Relaxed point defects in N2S3O (Cc)

Each is one defect in a periodic cell, named by the atoms that it adds and removes. Nearby atoms may have rearranged, and its site needn't be the most stable one. Unless it was free, the lattice is the bulk crystal's, which may come from another functional.

S in place of one N atom (N19O10S31, charge +1), loosely relaxed in r2SCAN+rVV10:
60
Lattice="-6.9444 -4.511 6.4161 -8.2494 -4.511 -6.2403 3.146 -9.0221 -6.3721" pbc="T T T"
N -6.695 -14.608 -9.518
S -3.404 -11.35 -8.822
O -0.29 -9.191 -7.535
O -7.979 -9.146 -7.256
S -3.025 -8.006 -6.959
S -10.569 -16.91 -6.826
S -6.889 -12.753 -6.843
S -5.795 -11.014 -6.569
N -10.023 -15.45 -6.54
S 0.294 -9.755 -6.297
N -4.446 -8.083 -6.306
N -8.213 -12.501 -6.08
S -7.307 -9.639 -6.054
S -1.318 -11.174 -5.552
S -5.011 -6.787 -5.513
S -8.694 -11.237 -5.274
O -1.815 -8.811 -4.26
O -5.57 -4.399 -4.334
O -5.582 -13.333 -4.22
O -9.284 -8.926 -4.223
S -0.785 -5.597 -3.815
S -8.268 -14.728 -3.75
S -8.387 -5.635 -3.712
S -4.52 -10.112 -3.581
N -0.186 -7.025 -3.469
N -11.597 -11.553 -3.442
N -7.783 -7.062 -3.377
N -3.998 -11.572 -3.292
N -9.715 -14.596 -3.183
N -2.201 -5.505 -3.161
N -5.994 -10.011 -3.069
S -5 -3.829 -3.096
S -5.057 -12.768 -2.955
S -12.637 -12.742 -3.046
S -8.78 -8.288 -2.975
S -1.203 -8.229 -3.048
S -10.421 -6.877 -2.367
S -6.646 -11.287 -2.319
S -2.764 -6.764 -2.322
O -10.98 -9.269 -1.089
O -3.393 -9.156 -1.125
O -7.405 -4.57 -0.985
S -6.172 -7.786 -0.644
S -2.476 -3.404 -0.584
N -5.656 -6.315 -0.366
N -9.388 -11.072 -0.278
N -1.86 -1.971 -0.306
N -3.754 -12.507 0.016
N -3.907 -3.451 0.039
S -10.389 -9.849 0.135
S -2.819 -9.751 0.104
N -7.549 -7.957 0.066
S -6.691 -5.182 0.174
S -4.383 -11.23 0.781
S -8.147 -6.731 0.926
O -5.008 -8.777 1.969
S -3.899 -5.578 2.526
N -10.883 -7.158 2.946
N -5.312 -5.463 3.176
S -5.914 -6.728 3.973

S in place of one N atom (N19O10S31, charge -1), relaxed in r2SCAN+rVV10:
60
Lattice="-6.9444 -4.511 6.4161 -8.2494 -4.511 -6.2403 3.146 -9.0221 -6.3721" pbc="T T T"
N -6.624 -14.481 -9.467
S -3.465 -11.462 -8.441
O -0.35 -9.326 -7.537
O -7.947 -9.029 -7.38
S -6.67 -12.197 -7.075
S -10.048 -16.535 -6.971
S -2.972 -8 -6.823
N -6.195 -10.733 -6.692
N -8.074 -12.429 -6.449
N -9.884 -15.05 -6.271
S 0.305 -9.86 -6.326
N -4.448 -7.986 -6.32
S -7.291 -9.633 -6.197
S -8.746 -11.26 -5.564
S -5.02 -6.663 -5.59
S -1.214 -11.318 -5.454
O -5.812 -13.413 -4.565
O -1.823 -8.947 -4.294
O -9.399 -8.829 -4.25
O -5.712 -4.492 -4.12
S -8.826 -14.592 -3.775
N -4.201 -11.644 -3.761
S -4.725 -10.164 -3.838
S -8.396 -5.52 -3.838
S -0.83 -5.709 -3.701
S -12.124 -10.082 -3.581
N -7.789 -6.967 -3.602
N -0.269 -7.153 -3.391
S -5.203 -12.865 -3.333
N -11.644 -11.556 -3.256
N -6.128 -10.087 -3.169
S -8.73 -8.192 -3.092
N -2.286 -5.625 -3.148
S -1.302 -8.369 -3.035
S -5.038 -3.744 -3.044
N -10.091 -14.618 -2.871
S -12.736 -12.675 -2.781
S -6.728 -11.417 -2.465
S -2.916 -6.918 -2.401
S -10.264 -6.75 -2.257
O -3.547 -9.389 -1.336
O -10.675 -9.276 -1.14
O -7.116 -4.96 -1.085
S -2.444 -3.513 -0.606
S -3.877 -12.4 -0.476
S -6.148 -8.189 -0.424
N -1.847 -2.064 -0.368
N -5.551 -6.74 -0.165
N -9.28 -11.094 -0.083
S -2.824 -9.5 -0.025
N -3.834 -3.584 0.1
S -10.26 -9.816 0.169
N -7.59 -8.219 0.169
S -6.557 -5.501 0.169
S -8.174 -6.905 0.909
S -4.321 -11.203 1.028
O -5.182 -8.73 2.293
N -11.212 -6.949 2.76
N -5.27 -5.343 3.324
S -5.921 -6.545 4.187

S in place of one O atom (N20O9S31, charge -2), loosely relaxed in r2SCAN+rVV10:
60
Lattice="-6.9444 -4.511 6.4161 -8.2494 -4.511 -6.2403 3.146 -9.0221 -6.3721" pbc="T T T"
N -6.845 -14.666 -9.346
S -3.448 -11.109 -8.487
O -7.844 -9.211 -7.38
O -0.153 -9.131 -7.444
S -10.745 -16.831 -7.063
S -2.92 -8.06 -7.055
S -6.852 -12.434 -6.951
N -10.116 -15.401 -6.759
N -6.227 -11.008 -6.61
N -4.334 -8.205 -6.392
N -8.262 -12.519 -6.277
S -7.212 -9.798 -6.175
S 0.443 -9.719 -6.227
S -1.115 -11.213 -5.502
S -4.881 -6.958 -5.5
S -8.768 -11.252 -5.405
S -5.813 -4.387 -4.351
O -5.675 -13.315 -4.301
O -1.89 -8.83 -4.253
O -9.476 -8.897 -4.182
S -4.611 -10.124 -3.85
S -0.781 -5.639 -3.862
S -8.462 -14.619 -3.783
S -8.619 -5.65 -3.747
N -3.996 -11.565 -3.543
N -0.206 -7.082 -3.493
N -11.609 -11.603 -3.432
N -7.895 -7.049 -3.438
N -9.929 -14.519 -3.155
N -2.186 -5.477 -3.183
S -5.004 -12.763 -3.101
N -6.005 -10.03 -3.137
S -1.247 -8.248 -3.053
S -12.608 -12.796 -2.966
S -8.813 -8.303 -2.993
S -4.964 -3.598 -2.769
S -6.499 -11.3 -2.261
S -2.747 -6.717 -2.307
S -10.389 -6.952 -2.101
O -11.008 -9.41 -1.059
O -3.527 -9.086 -1.13
O -7.282 -4.643 -0.976
S -6.273 -7.881 -0.639
S -2.253 -3.35 -0.586
N -9.293 -11.122 -0.283
N -5.634 -6.46 -0.292
N -1.681 -1.899 -0.242
N -3.887 -12.425 -0.101
S -2.838 -9.711 0.025
S -10.343 -9.958 0.145
N -7.656 -7.986 0.095
N -3.681 -3.46 0.055
S -6.612 -5.254 0.191
S -4.325 -11.187 0.852
S -8.135 -6.727 0.998
O -5.043 -8.842 2.086
S -3.971 -5.655 2.494
N -10.906 -6.911 3.221
N -5.358 -5.548 3.214
S -5.857 -6.807 4.103

S in place of one O atom (N20O9S31, charge -1, atomic moments summing to 0.6 μB), relaxed in r2SCAN+rVV10:
60
Lattice="-6.9444 -4.511 6.4161 -8.2494 -4.511 -6.2403 3.146 -9.0221 -6.3721" pbc="T T T"
N -6.855 -14.671 -9.317
S -3.462 -11.146 -8.524
O -7.831 -9.206 -7.4
O -0.147 -9.104 -7.423
S -2.877 -8.064 -7.054
S -10.688 -16.824 -7.024
S -6.839 -12.44 -6.921
N -10.119 -15.375 -6.751
N -6.235 -11.008 -6.595
N -4.291 -8.211 -6.407
N -8.259 -12.513 -6.278
S -7.233 -9.795 -6.181
S 0.432 -9.717 -6.213
S -1.124 -11.213 -5.487
S -4.893 -6.976 -5.543
S -8.811 -11.245 -5.444
S -5.787 -4.409 -4.386
O -5.661 -13.323 -4.307
O -1.874 -8.837 -4.263
O -9.476 -8.887 -4.198
S -4.575 -10.121 -3.806
S -0.765 -5.633 -3.829
S -8.428 -14.606 -3.743
S -8.62 -5.63 -3.691
N -4.003 -11.572 -3.521
N -0.215 -7.083 -3.488
N -11.604 -11.595 -3.433
N -7.917 -7.04 -3.419
N -2.176 -5.488 -3.18
N -3.949 -2.41 -3.155
N -9.917 -14.53 -3.148
S -5.027 -12.769 -3.093
N -5.98 -10.021 -3.135
S -1.261 -8.252 -3.051
S -12.609 -12.791 -2.976
S -8.836 -8.305 -2.993
S -4.956 -3.613 -2.78
S -6.545 -11.287 -2.307
S -2.784 -6.726 -2.341
S -10.428 -6.966 -2.108
O -11.007 -9.412 -1.073
O -3.519 -9.069 -1.139
O -7.294 -4.656 -0.99
S -6.255 -7.891 -0.602
S -2.272 -3.343 -0.581
N -9.29 -11.116 -0.303
N -5.643 -6.461 -0.29
N -1.699 -1.898 -0.263
N -3.845 -12.431 -0.111
S -2.86 -9.695 0.032
S -10.355 -9.964 0.137
N -7.641 -7.99 0.112
N -3.681 -3.458 0.076
S -6.632 -5.255 0.185
S -4.359 -11.195 0.798
S -8.172 -6.734 0.98
O -5.015 -8.843 2.063
S -3.94 -5.639 2.527
N -5.335 -5.537 3.218
S -5.883 -6.802 4.061

O in place of one N atom (N19O11S30, charge +1), loosely relaxed in r2SCAN+rVV10:
60
Lattice="-6.9444 -4.511 6.4161 -8.2494 -4.511 -6.2403 3.146 -9.0221 -6.3721" pbc="T T T"
N -6.681 -14.633 -9.524
S -3.493 -11.323 -8.707
O -0.268 -9.172 -7.548
O -7.806 -9.258 -7.234
S -10.589 -16.936 -6.863
S -3.064 -8.006 -6.904
S -6.819 -12.549 -6.785
N -10.027 -15.482 -6.571
O -6.202 -11.057 -6.453
S 0.324 -9.738 -6.315
N -4.498 -8.062 -6.284
N -8.193 -12.509 -6.127
S -7.227 -9.776 -6.017
S -1.257 -11.201 -5.592
S -5.049 -6.745 -5.52
S -8.77 -11.267 -5.296
O -5.622 -13.248 -4.387
O -9.185 -8.93 -4.297
O -1.799 -8.84 -4.261
O -5.652 -4.355 -4.28
S -0.775 -5.624 -3.812
S -8.388 -14.69 -3.675
S -8.368 -5.625 -3.699
S -4.525 -10.079 -3.642
N -11.582 -11.551 -3.454
N -0.173 -7.051 -3.459
N -4.009 -11.556 -3.413
N -7.751 -7.054 -3.386
N -2.197 -5.513 -3.176
N -9.826 -14.566 -3.084
S -5.068 -12.753 -3.097
N -5.989 -9.991 -3.106
S -12.598 -12.756 -3.034
S -8.725 -8.301 -3.019
S -1.196 -8.253 -3.047
S -5.074 -3.8 -3.039
S -6.624 -11.29 -2.377
S -10.4 -6.923 -2.404
S -2.773 -6.775 -2.353
O -10.968 -9.275 -1.108
O -3.396 -9.188 -1.148
O -7.364 -4.647 -1.028
S -6.182 -7.858 -0.597
S -2.396 -3.376 -0.629
N -5.645 -6.394 -0.329
N -1.809 -1.933 -0.339
N -9.407 -11.075 -0.234
N -3.773 -12.533 -0.017
N -3.823 -3.467 -0.003
S -10.398 -9.832 0.138
S -2.812 -9.777 0.08
N -7.578 -8.007 0.083
S -6.676 -5.227 0.155
S -4.377 -11.254 0.764
S -8.169 -6.751 0.909
O -4.973 -8.809 1.992
S -3.902 -5.586 2.512
N -10.974 -7.115 3.001
N -5.314 -5.471 3.165
S -5.888 -6.747 3.966

O in place of one N atom (N19O11S30, charge -1), loosely relaxed in r2SCAN+rVV10:
60
Lattice="-6.9444 -4.511 6.4161 -8.2494 -4.511 -6.2403 3.146 -9.0221 -6.3721" pbc="T T T"
N -6.618 -14.488 -9.329
S -3.41 -11.309 -8.659
O -7.621 -9.234 -7.79
O -0.233 -9.202 -7.487
S -2.97 -7.879 -6.95
S -10.66 -17.004 -6.781
S -6.662 -12.391 -6.733
N -10.056 -15.555 -6.539
O -5.769 -11.263 -6.457
N -8.158 -12.229 -6.395
S 0.39 -9.811 -6.282
S -7.967 -9.195 -6.3
N -4.4 -8.019 -6.348
S -9.03 -10.939 -5.88
S -1.082 -11.362 -5.608
S -5.033 -6.793 -5.515
O -1.805 -8.923 -4.415
O -5.637 -4.345 -4.258
O -5.609 -13.476 -4.154
O -9.609 -8.801 -3.971
S -4.649 -10.187 -3.909
S -8.391 -14.633 -3.736
S -8.383 -5.645 -3.658
S -0.871 -5.669 -3.65
N -4.028 -11.588 -3.513
N -11.579 -11.497 -3.415
N -0.289 -7.129 -3.437
N -6.058 -10.08 -3.25
N -7.843 -7.092 -3.312
N -2.357 -5.662 -3.16
N -9.797 -14.546 -3.065
S -1.294 -8.372 -3.138
S -5.012 -3.752 -3.053
S -5.005 -12.784 -2.996
S -12.569 -12.728 -2.984
S -8.897 -8.235 -2.816
S -2.947 -6.992 -2.454
S -6.6 -11.316 -2.354
S -10.359 -6.67 -2.065
O -3.494 -9.344 -1.143
O -7.134 -4.761 -1.111
O -11.035 -9.163 -0.949
S -2.185 -3.368 -0.769
S -6.149 -7.984 -0.506
N -1.677 -1.908 -0.345
N -9.379 -10.939 -0.186
N -5.544 -6.541 -0.248
N -3.618 -3.54 -0.159
S -2.815 -9.823 0.08
S -6.538 -5.307 0.125
N -3.805 -12.546 0.157
N -7.563 -8.041 0.153
S -10.428 -9.774 0.255
S -8.119 -6.744 0.934
S -4.351 -11.252 0.953
O -4.903 -8.822 2.036
S -3.929 -5.545 2.555
N -10.953 -7.057 2.906
N -5.351 -5.495 3.196
S -5.904 -6.807 3.974

O in place of one N atom (N19O11S30, charge -3), loosely relaxed in r2SCAN+rVV10:
60
Lattice="-6.9444 -4.511 6.4161 -8.2494 -4.511 -6.2403 3.146 -9.0221 -6.3721" pbc="T T T"
N -6.397 -14.487 -9.359
S -3.242 -11.098 -8.636
O -0.144 -9.314 -7.447
O -7.763 -9.008 -7.314
S -10.73 -16.997 -6.92
S -3.36 -7.902 -6.861
S -7.865 -13.166 -6.814
N -10.145 -15.538 -6.715
N -9.103 -12.149 -6.691
O -6.338 -10.736 -6.336
S 0.424 -9.934 -6.23
S -7.308 -9.673 -6.075
N -4.741 -7.845 -6.129
S -1.192 -11.41 -5.612
S -9.297 -11.021 -5.531
S -5.116 -6.492 -5.304
O -2.085 -8.922 -4.563
O -5.502 -3.977 -4.373
O -5.446 -13.358 -4.281
O -9.548 -8.764 -4.06
S -0.695 -5.934 -4.108
N -0.079 -7.432 -3.904
S -8.363 -14.239 -3.788
S -4.654 -10.1 -3.745
S -8.144 -5.717 -3.642
S -1.064 -8.61 -3.506
N -3.968 -11.5 -3.381
N -7.69 -7.204 -3.266
N -11.591 -11.502 -3.19
N -2.016 -5.869 -3.195
S -4.802 -3.41 -3.19
N -6.089 -10.11 -3.109
N -9.753 -14.279 -3.038
S -4.911 -12.772 -3.039
S -12.596 -12.733 -2.906
S -8.844 -8.274 -2.857
S -6.587 -11.424 -2.307
S -2.424 -7.092 -2.277
S -10.242 -6.65 -2.136
O -6.889 -4.667 -1.187
O -3.672 -9.304 -1.024
O -11.037 -9.065 -0.931
S -6.178 -8 -0.55
S -2.248 -3.56 -0.609
N -5.489 -6.59 -0.292
N -9.572 -11.024 -0.235
N -1.695 -2.105 -0.22
N -3.708 -3.649 -0.033
S -2.867 -9.848 0.089
N -7.614 -7.948 0.065
S -6.403 -5.289 0.06
N -3.789 -12.621 0.177
S -10.426 -9.722 0.247
S -8.101 -6.599 0.813
S -4.237 -11.341 1.075
O -4.85 -8.786 2.059
S -3.95 -5.573 2.623
N -10.833 -6.662 2.833
N -5.435 -5.537 3.155
S -6.002 -6.816 3.974

O in place of one N atom (N19O11S30, charge -2, atomic moments summing to 0.6 μB), loosely relaxed in r2SCAN+rVV10:
60
Lattice="-6.9444 -4.511 6.4161 -8.2494 -4.511 -6.2403 3.146 -9.0221 -6.3721" pbc="T T T"
N -6.382 -14.486 -9.397
S -3.282 -11.123 -8.674
O -0.153 -9.291 -7.448
O -7.804 -8.996 -7.331
S -10.726 -17.034 -6.867
S -7.856 -13.146 -6.801
S -3.282 -7.898 -6.838
N -10.13 -15.584 -6.693
N -9.097 -12.138 -6.667
O -6.342 -10.719 -6.375
S 0.406 -9.919 -6.232
S -7.312 -9.66 -6.104
N -4.67 -7.864 -6.133
S -1.202 -11.386 -5.595
S -9.279 -11.014 -5.495
S -5.089 -6.512 -5.333
O -2.076 -8.932 -4.562
O -5.51 -4.017 -4.374
O -5.471 -13.372 -4.251
O -9.566 -8.749 -4.056
S -0.705 -5.913 -4.123
N -0.096 -7.411 -3.914
S -8.341 -14.283 -3.765
S -4.656 -10.085 -3.733
S -8.137 -5.729 -3.677
S -1.082 -8.58 -3.488
N -3.983 -11.492 -3.422
N -7.685 -7.208 -3.302
N -11.59 -11.533 -3.188
N -2.021 -5.842 -3.211
S -4.828 -3.452 -3.18
N -6.076 -10.089 -3.086
N -9.738 -14.303 -3.038
S -4.923 -12.762 -3.028
S -12.614 -12.754 -2.873
S -8.845 -8.268 -2.86
S -6.573 -11.394 -2.273
S -2.427 -7.067 -2.289
S -10.219 -6.622 -2.138
O -6.938 -4.681 -1.195
O -3.615 -9.321 -1.045
O -11.036 -9.065 -0.966
S -2.279 -3.551 -0.598
S -6.151 -7.974 -0.516
N -9.54 -10.998 -0.257
N -5.498 -6.553 -0.257
N -1.719 -2.099 -0.258
N -3.724 -3.633 -0.008
S -2.843 -9.867 0.089
N -7.598 -7.95 0.069
S -6.451 -5.268 0.067
N -3.803 -12.621 0.194
S -10.426 -9.707 0.22
S -8.131 -6.617 0.805
S -4.269 -11.329 1.054
O -4.844 -8.824 2.095
S -3.921 -5.605 2.638
N -10.839 -6.714 2.841
N -5.4 -5.542 3.146
S -6.015 -6.803 3.952

O in place of one S atom (N20O11S29, charge +2), loosely relaxed in r2SCAN+rVV10:
60
Lattice="-6.9444 -4.511 6.4161 -8.2494 -4.511 -6.2403 3.146 -9.0221 -6.3721" pbc="T T T"
S -3.332 -11.114 -8.908
O -0.196 -9.228 -7.543
O -7.699 -9.347 -7.057
S -10.648 -16.939 -6.902
S -2.901 -7.926 -6.944
O -6.552 -12.053 -6.809
N -10.119 -15.465 -6.711
S 0.357 -9.811 -6.298
N -4.301 -8.056 -6.266
N -9.439 -11.896 -5.884
N -6.351 -11.28 -5.909
S -6.925 -9.68 -5.854
S -1.249 -11.259 -5.636
S -4.91 -6.782 -5.481
S -9.09 -11.279 -4.626
O -5.625 -4.316 -4.401
O -5.515 -13.279 -4.26
O -9.602 -9.068 -4.297
O -1.671 -8.857 -4.162
S -8.243 -14.613 -4.014
S -0.771 -5.508 -3.855
S -8.371 -5.843 -3.828
S -4.451 -10.217 -3.555
N -7.88 -7.335 -3.555
N -0.152 -6.918 -3.509
N -11.682 -11.427 -3.437
N -9.642 -14.406 -3.34
N -3.884 -11.654 -3.253
N -9.783 -5.696 -3.186
N -2.208 -5.436 -3.22
S -4.991 -3.682 -3.23
S -8.942 -8.453 -3.064
S -4.948 -12.867 -2.958
S -12.546 -12.756 -3.017
N -5.94 -10.152 -3.013
S -1.105 -8.153 -2.996
S -10.442 -6.929 -2.398
S -2.77 -6.677 -2.38
S -6.547 -11.429 -2.244
O -7.061 -4.622 -1.445
O -3.498 -9.117 -1.151
O -11.036 -9.25 -1.104
S -2.376 -3.434 -0.665
S -6.248 -7.843 -0.518
N -9.322 -10.958 -0.302
N -5.634 -6.404 -0.339
N -1.775 -2.01 -0.311
S -6.629 -5.111 -0.122
N -3.827 -3.505 -0.086
N -3.802 -12.543 0.026
S -2.89 -9.778 0.026
N -7.747 -7.81 -0.036
S -10.381 -9.779 0.113
S -8.34 -6.444 0.569
S -4.379 -11.275 0.832
O -4.91 -8.843 2.019
S -4.19 -5.537 2.553
N -10.885 -7.049 2.664
N -5.576 -5.629 3.265
S -5.951 -6.965 4.085

O in place of one S atom (N20O11S29, charge -2), loosely relaxed in r2SCAN+rVV10:
60
Lattice="-6.9444 -4.511 6.4161 -8.2494 -4.511 -6.2403 3.146 -9.0221 -6.3721" pbc="T T T"
O -3.865 -12.05 -9.635
N -6.627 -14.583 -9.31
O -7.894 -9.247 -7.367
O -0.187 -8.898 -7.2
S -3.001 -8.056 -6.876
S -6.726 -12.43 -6.768
S -10.592 -16.918 -6.662
N -10.091 -15.42 -6.506
N -6.219 -10.953 -6.486
N -4.433 -8.092 -6.256
S 0.429 -9.736 -6.161
N -8.151 -12.572 -6.142
S -7.3 -9.792 -6.123
S -1.175 -11.273 -5.608
S -5.014 -6.762 -5.516
S -8.81 -11.315 -5.377
O -5.577 -4.39 -4.704
O -5.373 -13.371 -4.277
O -9.566 -8.821 -4.262
O -1.683 -8.974 -4.152
S -4.436 -10.119 -3.705
S -0.588 -5.756 -3.718
S -8.421 -5.636 -3.713
N -8.309 -15.952 -3.54
N -7.85 -7.105 -3.522
S -8.508 -14.379 -3.404
N -11.604 -11.381 -3.442
S -5.663 -3.634 -3.375
N -9.796 -13.65 -3.268
N -3.882 -11.556 -3.341
N -0.086 -7.198 -3.3
N -5.916 -10.03 -3.224
N -2.056 -5.59 -3.223
S -8.849 -8.312 -3.072
S -4.923 -12.768 -3.009
S -12.433 -12.703 -2.992
S -1.17 -8.351 -2.912
S -6.561 -11.288 -2.441
S -2.74 -6.794 -2.389
S -10.286 -6.858 -2.114
O -3.427 -9.132 -1.169
O -10.899 -9.299 -1.067
O -7.409 -4.999 -1.002
S -2.465 -3.224 -0.985
S -6.236 -8.13 -0.531
N -1.803 -1.879 -0.466
N -5.624 -6.682 -0.324
N -3.84 -3.4 -0.266
N -9.35 -11.119 -0.194
N -3.841 -12.46 0.015
S -2.88 -9.719 0.094
S -6.61 -5.467 0.133
S -10.356 -9.882 0.184
N -7.568 -8.211 0.286
S -4.446 -11.168 0.788
S -8.052 -6.933 1.146
O -4.874 -8.764 2.073
S -4.074 -5.485 2.576
N -5.452 -5.5 3.318
S -5.874 -6.823 4.144

O in place of one S atom (N20O11S29, charge +1, atomic moments summing to 0.8 μB), loosely relaxed in r2SCAN+rVV10:
60
Lattice="-6.9444 -4.511 6.4161 -8.2494 -4.511 -6.2403 3.146 -9.0221 -6.3721" pbc="T T T"
S -3.381 -11.219 -8.818
O -0.234 -9.228 -7.557
O -7.821 -9.246 -7.137
S -10.581 -16.923 -6.858
O -6.655 -11.937 -6.947
S -2.901 -7.911 -6.931
N -10.058 -15.451 -6.597
S 0.361 -9.797 -6.327
N -4.318 -8.017 -6.287
N -6.409 -11.137 -6.081
S -6.98 -9.579 -5.983
N -9.429 -11.913 -5.823
S -1.228 -11.237 -5.592
S -4.927 -6.733 -5.514
S -9.093 -11.282 -4.573
O -5.635 -4.338 -4.353
O -5.536 -13.361 -4.272
O -9.549 -9.016 -4.287
O -1.681 -8.843 -4.225
S -8.285 -14.666 -3.882
S -8.386 -5.756 -3.811
S -0.776 -5.549 -3.842
S -4.459 -10.201 -3.664
N -7.869 -7.244 -3.575
N -0.155 -6.955 -3.465
N -3.915 -11.648 -3.36
N -11.673 -11.438 -3.411
N -9.696 -14.492 -3.232
N -2.221 -5.481 -3.248
N -5.926 -10.093 -3.121
S -8.894 -8.386 -3.063
N -9.787 -5.638 -3.144
S -5.014 -3.747 -3.149
S -4.978 -12.849 -3.008
S -12.589 -12.738 -3.003
S -1.135 -8.18 -3.019
S -10.414 -6.892 -2.363
S -2.791 -6.738 -2.415
S -6.54 -11.362 -2.313
O -7.139 -4.708 -1.298
O -3.453 -9.176 -1.176
O -10.979 -9.239 -1.136
S -2.405 -3.426 -0.685
S -6.168 -7.916 -0.622
N -1.786 -2.003 -0.359
N -9.309 -10.95 -0.283
N -5.584 -6.471 -0.335
N -7.629 -7.97 -0.066
N -3.757 -12.541 -0.001
S -2.871 -9.765 0.047
S -6.618 -5.242 -0.022
N -3.83 -3.491 -0.047
S -10.357 -9.758 0.104
S -8.223 -6.667 0.687
S -4.381 -11.276 0.788
O -4.95 -8.819 2.034
S -4.13 -5.521 2.564
N -10.903 -7.096 2.812
N -5.523 -5.559 3.256
S -5.971 -6.88 4.061

O in place of one S atom (N20O11S29, charge -1, atomic moments summing to 0.7 μB), loosely relaxed in r2SCAN+rVV10:
60
Lattice="-6.9444 -4.511 6.4161 -8.2494 -4.511 -6.2403 3.146 -9.0221 -6.3721" pbc="T T T"
N -6.666 -14.583 -9.305
O -3.614 -11.831 -9.332
O -7.849 -9.23 -7.411
O -0.22 -9.038 -7.331
S -3.051 -8.021 -6.892
S -6.728 -12.41 -6.808
S -10.609 -16.877 -6.747
N -10.092 -15.394 -6.577
N -6.212 -10.944 -6.502
N -8.168 -12.537 -6.22
S -7.29 -9.774 -6.151
S 0.401 -9.784 -6.221
N -4.472 -8.059 -6.244
S -1.174 -11.287 -5.581
S -8.826 -11.274 -5.459
S -5.016 -6.75 -5.459
O -5.572 -4.305 -4.52
O -9.556 -8.818 -4.267
O -5.435 -13.384 -4.243
O -1.723 -8.944 -4.227
S -4.47 -10.136 -3.752
S -0.632 -5.73 -3.769
S -8.434 -5.632 -3.66
N -9.742 -13.941 -3.571
S -8.372 -14.505 -3.476
N -7.863 -7.1 -3.478
N -3.906 -11.565 -3.371
N -11.631 -11.417 -3.432
N -0.117 -7.176 -3.381
N -4.244 -2.504 -3.324
N -5.932 -10.034 -3.224
N -2.086 -5.578 -3.232
S -5.544 -3.603 -3.2
S -8.872 -8.31 -3.058
S -4.941 -12.769 -2.996
S -12.527 -12.705 -2.991
S -1.19 -8.336 -2.987
S -6.554 -11.285 -2.411
S -2.757 -6.799 -2.417
S -10.351 -6.865 -2.142
O -3.473 -9.154 -1.217
O -10.96 -9.288 -1.033
O -7.401 -4.944 -0.989
S -2.404 -3.348 -0.826
S -6.245 -8.079 -0.575
N -1.784 -1.945 -0.435
N -5.632 -6.639 -0.333
N -9.379 -11.097 -0.204
N -3.789 -3.484 -0.13
S -2.884 -9.688 0.041
N -3.805 -12.453 0.071
S -10.374 -9.861 0.2
N -7.59 -8.182 0.217
S -6.626 -5.438 0.153
S -4.419 -11.148 0.81
S -8.086 -6.923 1.099
O -4.948 -8.75 2.056
S -4.056 -5.492 2.598
N -5.434 -5.495 3.337
S -5.89 -6.819 4.144
